Relaxed structures from a DFT study of gaseous Rh(OMe)3; name: trimethoxorhodium

They can include metastable forms and fragments. An ion may have rearranged or come apart. Learned potentials proposed many of the starting structures.

The neutral form of Rh(OMe)3 (3 C, 9 H, 3 O and 1 Rh atoms, singlet), relaxed in ωB97X-D3(BJ):
16
pbc="F F F"
Rh 0.602 -0.174 1.3
C -0.795 2.118 0.487
O -0.082 1.507 1.543
H -1.69 1.532 0.212
H -0.162 2.245 -0.409
H -1.123 3.115 0.827
C 2.006 -0.236 -1.128
O 2.111 -0.343 0.277
H 3.014 -0.358 -1.558
H 1.35 -1.021 -1.546
H 1.616 0.753 -1.43
C -1.397 -1.829 0.239
O -0.56 -1.588 1.352
H -0.807 -2.033 -0.673
H -2.014 -2.716 0.46
H -2.07 -0.974 0.046

The cation of Rh(OMe)3 (3 C, 9 H, 3 O and 1 Rh atoms, charge +1, doublet), relaxed in ωB97X-D3(BJ):
16
pbc="F F F"
Rh -0.205 0.137 0.267
C 1.963 1.818 -0.29
O 0.819 1.575 0.538
H 2.845 1.887 0.365
H 2.108 0.997 -1.016
H 1.806 2.766 -0.825
C -0.228 -1.806 2.306
O 0.236 -1.428 1.003
H -0.821 -2.727 2.204
H 0.652 -1.98 2.943
H -0.852 -1.006 2.744
C -1.659 -0.062 -2.117
O -1.686 0.275 -0.724
H -2.427 -0.83 -2.292
H -0.67 -0.462 -2.408
H -1.881 0.845 -2.697

The anion of Rh(OMe)3 (3 C, 9 H, 3 O and 1 Rh atoms, charge -1, doublet), relaxed in ωB97X-D3(BJ):
16
pbc="F F F"
Rh 0.652 -1.19 0.26
C -0.731 1.174 -0.47
O -0.04 0.633 0.604
H -1.632 0.586 -0.761
H -0.111 1.28 -1.39
H -1.088 2.196 -0.205
C 2.701 0.665 -0.802
O 2.363 -0.645 -0.479
H 3.797 0.824 -0.692
H 2.447 0.916 -1.857
H 2.183 1.402 -0.157
C -2.133 -1.548 1.197
O -0.92 -2.148 0.879
H -2.819 -1.498 0.32
H -2.665 -2.132 1.982
H -2.004 -0.513 1.571
